Relaxed structures: Pm-3m YPd3(100) on I4/mcm TiSb2(110)

5 cells of YPd3(100) on 3 of TiSb2(110), with [011] along [1-1-1]; the film is strained by +3.5% and −5.0% in the plane and +1.0% along its normal. The learned potential PET-MAD placed the film on the substrate, for up to three pairs of terminations. DFT then relaxed up to 6 Å on each side of the interface, with the rest of the substrate held and the rest of the film rigid, and the same atoms of each slab alone.

The interface (45 Pd, 36 Sb, 18 Ti and 15 Y atoms), relaxed in r2SCAN+rVV10:
114
Lattice="5.5371 0 0 -2.0097 14.798 0 0 0 38.4" pbc="T T F"
Sb 4.809 0.448 6.903
Sb 2.224 2.032 6.905
Sb 2.294 5.381 6.903
Sb -0.291 6.965 6.905
Sb -0.222 10.313 6.903
Sb 2.73 11.897 6.905
Sb -0.494 3.709 8.194
Sb 2.528 8.642 8.194
Sb 0.012 13.575 8.194
Ti 0.753 1.233 9.28
Ti 2.268 3.698 9.28
Ti 3.775 6.166 9.28
Ti -0.248 8.631 9.28
Ti 1.259 11.098 9.28
Ti 2.774 13.563 9.28
Sb 3.525 1.234 10.121
Sb 1.009 6.167 10.121
Sb -1.506 11.099 10.121
Sb 0.721 2.95 11.608
Sb 3.812 4.449 11.608
Sb 3.742 7.883 11.608
Sb 1.296 9.381 11.608
Sb 1.227 12.816 11.608
Sb -1.22 14.314 11.608
Sb 3.524 1.233 13.043
Sb 1.008 6.166 13.043
Sb -1.507 11.098 13.043
Ti 0.755 1.233 13.969
Ti 2.266 3.7 13.969
Ti 3.777 6.166 13.969
Ti -0.25 8.632 13.969
Ti 1.261 11.098 13.969
Ti 2.772 13.565 13.969
Sb -0.498 3.695 14.825
Sb 2.513 8.639 14.909
Sb 0.002 13.552 14.954
Sb 2.238 5.483 16.243
Sb 2.297 1.897 16.308
Sb -0.254 6.919 16.314
Sb -0.296 10.348 16.302
Sb 2.778 11.826 16.297
Sb 4.784 0.481 16.39
Sb 5.028 3.647 17.688
Sb 2.434 8.559 17.931
Sb 0.087 13.684 18.051
Ti 2.286 3.719 18.428
Ti 3.683 6.137 18.67
Ti -0.314 8.544 18.684
Ti 1.199 11.058 18.679
Ti 2.83 13.5 18.674
Ti 0.804 1.29 18.757
Sb 3.955 11.024 19.434
Sb 0.852 5.814 19.463
Sb 3.665 2.036 20.041
Pd 2.813 9.176 20.834
Pd 4.668 4.316 20.905
Pd -0.542 12.907 20.915
Pd 2.796 14.737 20.852
Pd 0.203 9.941 21.022
Pd 2.062 12.124 20.999
Pd 1.887 3.796 21.125
Pd -0.582 7.235 21.065
Pd 1.784 0.753 21.197
Pd 2.35 6.621 21.327
Y 3.801 11.078 23.044
Y 0.396 2.275 23.088
Pd 3.215 2.245 23.16
Pd 0.68 5.253 23.213
Y 1.148 14.028 23.219
Y 3.485 5.184 23.315
Y 0.932 8.232 23.252
Pd 3.682 8.165 23.312
Pd -1.617 14.065 23.255
Pd 1.019 11.15 23.353
Pd 1.82 0.792 25.21
Pd 4.593 0.777 25.226
Pd 1.97 3.707 25.234
Pd 4.761 3.69 25.262
Pd -0.585 6.697 25.291
Pd 2.169 6.694 25.285
Pd -0.448 9.679 25.267
Pd 2.342 9.669 25.28
Pd -0.309 12.614 25.276
Pd 2.487 12.601 25.252
Y 0.548 2.252 27.314
Pd 3.315 2.254 27.32
Pd 0.699 5.213 27.32
Y 3.468 5.211 27.314
Y 0.851 8.171 27.314
Pd 3.619 8.173 27.32
Pd 1.002 11.133 27.32
Y 3.772 11.131 27.314
Pd -1.615 14.092 27.32
Y 1.155 14.09 27.314
Pd 1.855 0.775 29.412
Pd 4.625 0.773 29.389
Pd 2.008 3.732 29.389
Pd 4.776 3.734 29.412
Pd -0.609 6.692 29.389
Pd 2.159 6.694 29.412
Pd -0.458 9.654 29.412
Pd 2.311 9.652 29.389
Pd -0.306 12.611 29.389
Pd 2.462 12.613 29.412
Pd 3.317 2.254 31.263
Pd 0.7 5.214 31.263
Pd 3.62 8.174 31.263
Pd 1.004 11.133 31.263
Pd -1.613 14.093 31.263
Y 0.55 2.258 31.53
Y 3.471 5.217 31.53
Y 0.854 8.177 31.53
Y 3.774 11.137 31.53
Y 1.157 14.096 31.53

The strained slab of Pm-3m YPd3(100) alone (45 Pd and 15 Y atoms), relaxed in r2SCAN+rVV10:
60
Lattice="5.5371 0 0 -2.0097 14.798 0 0 0 24" pbc="T T F"
Pd 1.855 0.766 6.844
Pd 4.775 3.726 6.844
Pd 2.158 6.686 6.844
Pd -0.458 9.645 6.844
Pd 2.462 12.605 6.844
Pd 4.622 0.765 6.862
Pd 2.005 3.724 6.862
Pd -0.612 6.684 6.862
Pd 2.308 9.644 6.862
Pd -0.308 12.603 6.862
Y 0.545 2.243 8.821
Y 3.465 5.203 8.821
Y 0.848 8.163 8.821
Y 3.769 11.122 8.821
Y 1.152 14.082 8.821
Pd 3.313 2.245 8.858
Pd 0.696 5.204 8.858
Pd 3.616 8.164 8.858
Pd 0.999 11.124 8.858
Pd -1.617 14.083 8.858
Pd 1.853 0.764 10.911
Pd 4.621 0.763 10.908
Pd 2.004 3.723 10.908
Pd 4.773 3.724 10.911
Pd -0.613 6.682 10.908
Pd 2.156 6.683 10.911
Pd -0.461 9.643 10.911
Pd 2.308 9.642 10.908
Pd -0.309 12.602 10.908
Pd 2.46 12.602 10.911
Y 0.545 2.241 12.939
Pd 3.313 2.243 12.946
Pd 0.696 5.202 12.946
Y 3.465 5.201 12.939
Y 0.849 8.16 12.939
Pd 3.616 8.162 12.946
Pd 0.999 11.122 12.946
Y 3.769 11.12 12.939
Pd -1.617 14.081 12.946
Y 1.152 14.079 12.939
Pd 1.853 0.764 15.037
Pd 4.622 0.762 15.015
Pd 2.005 3.722 15.015
Pd 4.773 3.724 15.037
Pd -0.612 6.681 15.015
Pd 2.156 6.683 15.037
Pd -0.461 9.643 15.037
Pd 2.309 9.641 15.015
Pd -0.308 12.6 15.015
Pd 2.46 12.602 15.037
Pd 3.314 2.244 16.889
Pd 0.698 5.203 16.889
Pd 3.618 8.163 16.889
Pd 1.001 11.122 16.889
Pd -1.616 14.082 16.889
Y 0.547 2.247 17.156
Y 3.468 5.207 17.156
Y 0.851 8.166 17.156
Y 3.771 11.126 17.156
Y 1.155 14.085 17.156

The interface (45 Pd, 36 Sb, 18 Ti and 15 Y atoms), relaxed in r2SCAN+rVV10:
114
Lattice="5.5371 0 0 -2.0097 14.798 0 0 0 38.4" pbc="T T F"
Sb 3.518 1.229 6.719
Sb 1.003 6.162 6.719
Sb 4.024 11.095 6.719
Ti 0.752 1.236 7.749
Ti 2.267 3.7 7.747
Ti 3.774 6.169 7.749
Ti -0.249 8.633 7.747
Ti 1.258 11.101 7.749
Ti 2.773 13.566 7.747
Sb -0.501 3.706 8.249
Sb 2.521 8.638 8.249
Sb 0.005 13.571 8.249
Sb 4.738 0.496 10.018
Sb 2.312 1.982 10.017
Sb 2.222 5.428 10.018
Sb -0.204 6.915 10.017
Sb -0.293 10.361 10.018
Sb 2.818 11.848 10.017
Sb -0.501 3.702 11.396
Sb 2.52 8.635 11.396
Sb 0.004 13.567 11.396
Ti 0.755 1.233 12.339
Ti 2.266 3.7 12.339
Ti 3.777 6.166 12.339
Ti -0.25 8.632 12.339
Ti 1.261 11.098 12.339
Ti 2.772 13.565 12.339
Sb 3.524 1.233 13.266
Sb 1.008 6.166 13.266
Sb -1.507 11.098 13.266
Sb 1.202 12.792 14.624
Sb -1.198 14.332 14.624
Sb 0.734 2.997 14.722
Sb 1.279 9.326 14.722
Sb 3.813 4.473 14.76
Sb 3.738 7.851 14.762
Sb 3.552 1.287 16.144
Sb 3.998 11.035 16.143
Sb 1.006 6.159 16.255
Ti 2.768 13.559 16.86
Ti 0.775 1.222 16.992
Ti 1.238 11.094 16.991
Ti 2.257 3.662 17.098
Ti -0.246 8.658 17.101
Ti 3.774 6.16 17.151
Sb -0.002 13.553 17.755
Sb -0.471 3.574 18.326
Sb 2.481 8.742 18.33
Sb 4.826 0.308 19.204
Sb 2.714 12.005 19.204
Sb 2.134 1.629 19.503
Sb 2.329 5.05 19.524
Sb -0.327 7.259 19.524
Sb -0.133 10.678 19.5
Pd 3.666 3.28 21.067
Pd 0.853 3.353 21.106
Pd 1.147 8.954 21.106
Pd 3.871 9.026 21.07
Pd 0.744 0.162 21.346
Pd 1.255 12.141 21.344
Pd 3.455 0.132 21.387
Pd 0.998 6.152 21.44
Pd 3.768 6.153 21.406
Pd -1.456 12.17 21.39
Pd 4.925 1.742 23.314
Y 2.159 1.777 23.309
Y -0.162 10.524 23.309
Pd 2.608 10.559 23.314
Y -0.464 4.625 23.405
Pd 2.315 4.673 23.373
Pd -0.32 7.629 23.374
Y 2.459 7.676 23.405
Pd -0.006 13.55 23.436
Y 2.762 13.549 23.477
Pd 0.694 0.272 25.419
Pd 3.455 0.269 25.42
Pd 0.854 3.182 25.416
Pd 3.618 3.179 25.413
Pd 0.997 6.15 25.407
Pd 3.766 6.15 25.418
Pd 1.141 9.118 25.417
Pd 3.914 9.122 25.413
Pd -1.459 12.031 25.42
Pd 1.301 12.029 25.419
Y 2.154 1.71 27.466
Pd 4.922 1.712 27.473
Y -0.462 4.67 27.466
Pd 2.305 4.671 27.473
Pd -0.311 7.631 27.473
Y 2.458 7.629 27.466
Y -0.159 10.589 27.466
Pd 2.609 10.591 27.473
Y 2.761 13.548 27.466
Pd -0.008 13.55 27.473
Pd 0.694 0.231 29.541
Pd 3.615 3.191 29.541
Pd 0.998 6.15 29.541
Pd 3.918 9.11 29.541
Pd 1.301 12.069 29.541
Pd 3.462 0.233 29.564
Pd 0.845 3.193 29.564
Pd 3.766 6.152 29.564
Pd 1.149 9.112 29.564
Pd -1.468 12.071 29.564
Pd 4.924 1.712 31.416
Pd 2.307 4.672 31.416
Pd -0.31 7.632 31.416
Pd 2.611 10.591 31.416
Pd -0.006 13.551 31.416
Y 2.157 1.716 31.682
Y -0.46 4.676 31.682
Y 2.461 7.635 31.682
Y -0.156 10.595 31.682
Y 2.764 13.554 31.682

The interface (45 Pd, 36 Sb, 18 Ti and 15 Y atoms), relaxed in r2SCAN+rVV10:
114
Lattice="5.5371 0 0 -2.0097 14.798 0 0 0 38.4" pbc="T T F"
Sb 4.809 0.448 6.711
Sb 2.224 2.032 6.714
Sb 2.294 5.381 6.711
Sb -0.291 6.965 6.714
Sb -0.222 10.313 6.711
Sb 2.73 11.897 6.714
Sb -0.494 3.709 8.003
Sb 2.528 8.642 8.003
Sb 0.012 13.575 8.003
Ti 0.753 1.233 9.089
Ti 2.268 3.698 9.089
Ti 3.775 6.166 9.089
Ti -0.248 8.631 9.089
Ti 1.259 11.098 9.089
Ti 2.774 13.563 9.089
Sb 3.525 1.234 9.93
Sb 1.009 6.167 9.93
Sb -1.506 11.099 9.93
Sb 0.721 2.95 11.417
Sb 3.812 4.449 11.417
Sb 3.742 7.883 11.417
Sb 1.296 9.381 11.417
Sb 1.227 12.816 11.417
Sb -1.22 14.314 11.417
Sb 3.524 1.233 12.851
Sb 1.008 6.166 12.851
Sb -1.507 11.098 12.851
Ti 0.755 1.233 13.778
Ti 2.266 3.7 13.778
Ti 3.777 6.166 13.778
Ti -0.25 8.632 13.778
Ti 1.261 11.098 13.778
Ti 2.772 13.565 13.778
Sb -0.502 3.697 14.7
Sb 2.53 8.657 14.727
Sb -0.008 13.54 14.734
Sb 4.75 0.465 16.138
Sb 2.253 1.869 16.058
Sb 2.281 5.527 16.053
Sb -0.213 6.934 16.131
Sb -0.27 10.355 16.151
Sb 2.79 11.841 16.154
Sb -0.495 3.699 17.594
Sb 2.512 8.583 17.755
Sb 0.009 13.612 17.764
Ti 2.272 3.701 18.123
Ti 0.746 1.266 18.512
Ti 3.793 6.132 18.491
Ti -0.234 8.62 18.533
Ti 1.257 11.094 18.525
Ti 2.754 13.565 18.539
Sb 1.116 5.927 19.338
Sb 4.021 11.083 19.329
Sb 3.433 1.492 19.354
Pd 4.984 3.635 21.189
Y 2.405 9.364 21.331
Y 0.089 12.763 21.347
Pd -0.303 9.689 21.35
Pd 2.795 12.438 21.355
Y 2.219 3.668 21.495
Pd 2.169 0.766 21.588
Pd 2.328 6.566 21.608
Y 4.996 0.593 21.661
Y -0.5 6.72 21.657
Pd 1.247 11.06 23.37
Pd 4.014 11.061 23.448
Pd 0.791 2.243 23.514
Pd 3.586 2.214 23.524
Pd 0.896 5.107 23.528
Pd 3.694 5.071 23.511
Pd 1.005 8.183 23.497
Pd 3.773 8.192 23.524
Pd -1.286 13.933 23.529
Pd 1.478 13.945 23.503
Pd 2.119 0.686 25.525
Pd 2.372 6.636 25.521
Y 4.886 0.701 25.595
Y 2.246 3.66 25.62
Pd 5.014 3.661 25.59
Y -0.397 6.623 25.593
Pd -0.243 9.588 25.566
Y 2.523 9.619 25.588
Y -0.038 12.5 25.588
Pd 2.728 12.532 25.566
Pd 0.786 2.181 27.613
Pd 3.555 2.182 27.608
Pd 0.938 5.141 27.608
Pd 3.707 5.14 27.613
Pd 1.09 8.1 27.613
Pd 3.858 8.101 27.608
Pd 1.241 11.06 27.608
Pd 4.01 11.059 27.613
Pd -1.375 14.02 27.608
Pd 1.393 14.019 27.613
Pd 2.096 0.704 29.662
Y 4.865 0.703 29.699
Y 2.248 3.663 29.699
Pd 5.016 3.663 29.662
Y -0.369 6.622 29.699
Pd 2.399 6.623 29.662
Pd -0.217 9.582 29.662
Y 2.552 9.582 29.699
Y -0.065 12.541 29.699
Pd 2.703 12.542 29.662
Pd 0.788 2.183 31.658
Pd 3.558 2.184 31.676
Pd 0.941 5.144 31.676
Pd 3.708 5.143 31.658
Pd 1.091 8.103 31.658
Pd 3.861 8.104 31.676
Pd 1.244 11.063 31.676
Pd 4.011 11.062 31.658
Pd -1.372 14.023 31.676
Pd 1.395 14.022 31.658

The strained slab of Pm-3m YPd3(100) alone (45 Pd and 15 Y atoms), relaxed in r2SCAN+rVV10:
60
Lattice="5.5371 0 0 -2.0097 14.798 0 0 0 24" pbc="T T F"
Y 4.865 0.698 6.892
Y 2.248 3.658 6.892
Y -0.369 6.617 6.892
Y 2.552 9.577 6.892
Y -0.065 12.537 6.892
Pd 2.096 0.697 7.093
Pd 5.016 3.657 7.093
Pd 2.4 6.617 7.093
Pd -0.217 9.576 7.093
Pd 2.703 12.536 7.093
Pd 0.788 2.177 8.982
Pd 3.556 2.178 8.968
Pd 0.939 5.137 8.968
Pd 3.708 5.137 8.982
Pd 1.091 8.097 8.982
Pd 3.86 8.097 8.968
Pd 1.243 11.056 8.968
Pd 4.011 11.056 8.982
Pd -1.374 14.016 8.968
Pd 1.395 14.016 8.982
Pd 2.096 0.697 11.038
Pd 5.016 3.657 11.038
Pd 2.399 6.617 11.038
Pd -0.217 9.576 11.038
Pd 2.703 12.536 11.038
Y 4.864 0.697 11.063
Y 2.248 3.657 11.063
Y -0.369 6.617 11.063
Y 2.551 9.576 11.063
Y -0.066 12.536 11.063
Pd 0.787 2.176 13.092
Pd 3.556 2.177 13.087
Pd 0.939 5.137 13.087
Pd 3.708 5.136 13.092
Pd 1.091 8.095 13.092
Pd 3.859 8.097 13.087
Pd 1.242 11.056 13.087
Pd 4.011 11.055 13.092
Pd -1.374 14.016 13.087
Pd 1.394 14.015 13.092
Pd 2.097 0.699 15.141
Pd 5.017 3.659 15.141
Pd 2.4 6.619 15.141
Pd -0.216 9.578 15.141
Pd 2.704 12.538 15.141
Y 4.866 0.699 15.178
Y 2.249 3.658 15.178
Y -0.368 6.618 15.178
Y 2.553 9.578 15.178
Y -0.064 12.537 15.178
Pd 0.789 2.179 17.137
Pd 3.709 5.139 17.137
Pd 1.092 8.098 17.137
Pd 4.013 11.058 17.137
Pd 1.396 14.018 17.137
Pd 3.559 2.18 17.155
Pd 0.942 5.14 17.155
Pd 3.862 8.099 17.155
Pd 1.245 11.059 17.155
Pd -1.371 14.019 17.155
